Relaxed surfaces of ZnI3 (C2)

Miller indices refer to the conventional cell with roughly a = 12.8 Å, b = 6.8 Å, c = 9.3 Å, beta = 118.6°. A slab's termination, or an adsorbate's site, needn't be the most stable one. Unless it was free, the lattice is the bulk crystal's, which may come from another functional.

A (11-1) slab (36 I and 12 Zn atoms), relaxed in r2SCAN with the first 18 atoms held:
48
Lattice="9.0699 0 0 0.0443 14.2662 0 0 0 30.1221" pbc="T T F"
I 7.003 1.475 12.421
I 7.026 8.609 12.421
I 5.02 5.163 13.58
I 5.042 12.296 13.58
Zn 5.437 0.516 14.296
Zn 5.459 7.649 14.296
I 3.081 1.63 14.584
I 3.103 8.763 14.584
Zn 3.469 4.093 15.407
Zn 3.491 11.226 15.407
I 1.122 5.276 15.461
I 1.144 12.41 15.461
I 8.48 2.952 16.014
I 8.502 10.085 16.014
I 6.771 0.623 16.558
I 6.793 7.756 16.558
I 4.695 4.417 17.701
I 4.718 11.551 17.701
I 0.182 12.944 6.972
I 7.455 9.357 8.279
I 7.467 2.235 8.408
Zn 7.975 11.941 8.843
I 5.413 5.874 9.274
I 5.5 12.867 9.3
Zn 7.431 4.401 9.733
I 3.491 9.52 10.044
Zn 5.775 1.031 10.117
I 3.482 2.273 10.14
Zn 5.89 8.374 10.076
I 1.804 7.287 10.649
I 1.791 14.192 10.766
I 0.079 11.921 11.258
I 0.158 4.86 11.449
I 2.573 0.949 18.603
I 2.911 8.102 18.989
Zn 3.119 3.322 19.471
Zn 3.166 10.705 19.652
I 0.77 4.486 19.898
Zn 0.824 7.044 19.948
I 0.819 11.746 19.959
I 7.883 1.118 20.624
Zn 1.287 14.255 20.68
I 7.858 8.17 20.829
I 6.25 13.112 21.253
I 5.994 5.546 21.37
I 4.349 3.269 21.84
I 4.541 10.762 21.867
I 2.441 0.564 22.83

A (11-1) slab (18 I and 6 Zn atoms), relaxed in r2SCAN with the first 8 atoms held:
24
Lattice="7.1332 0 0 -0.0282 9.0699 0 0 0 28.9629" pbc="T T F"
I 1.955 5.004 12.421
Zn 6.6 5.435 13.137
I 5.493 3.076 13.425
Zn 3.03 3.456 14.248
I 1.853 1.106 14.302
I 4.155 8.471 14.855
I 6.489 6.769 15.399
I 2.701 4.682 16.542
I 4.797 7.496 7.187
I 1.237 5.515 7.992
Zn 2.69 7.501 8.648
I 4.771 3.501 8.754
Zn 5.934 5.817 8.977
I 7.108 1.773 9.484
I 2.355 0.122 10.446
I 5.641 7.028 11.228
I 6.141 2.611 17.541
Zn 3.741 3.083 18.445
I 2.546 0.792 18.728
I 6.097 7.863 19.495
Zn 0.061 1.229 19.581
I 1.312 6.136 20.09
I 3.67 4.483 20.646
I 6.785 2.446 21.739

A (010) slab (24 I and 8 Zn atoms), relaxed in r2SCAN with the first 10 atoms held:
32
Lattice="9.5328 0 0 3.2919 11.0775 0 0 0 27.2211" pbc="T T F"
Zn 6.798 3.462 12.028
Zn 6.026 7.615 12.028
I 4.649 2.937 13.447
I 8.176 8.14 13.447
I 4.766 0 13.452
I 8.794 4.085 13.611
I 4.031 6.992 13.611
I 0 0 13.705
Zn 9.147 2.077 15.263
Zn 3.678 9.001 15.263
I 4.368 6.948 6.977
I 0.061 0.017 7.252
Zn 3.786 8.738 8.57
Zn 9.463 1.448 9.33
I 11.017 8.433 9.959
I 11.115 5.596 10.122
I 1.935 2.587 10.337
I 7.119 1.434 10.356
I 5.585 9.588 10.373
I 6.391 5.519 10.472
I 1.774 2.634 16.655
I 11.162 5.557 16.699
I 11.106 8.505 16.745
I 7.179 1.432 16.852
I 5.699 9.661 16.852
I 6.004 5.333 16.979
Zn 6.643 7.553 17.942
Zn 6.931 3.363 18.66
I 8.181 7.894 19.914
I 8.102 10.888 19.943
I 4.689 2.721 19.954
I 8.828 4.065 20.103
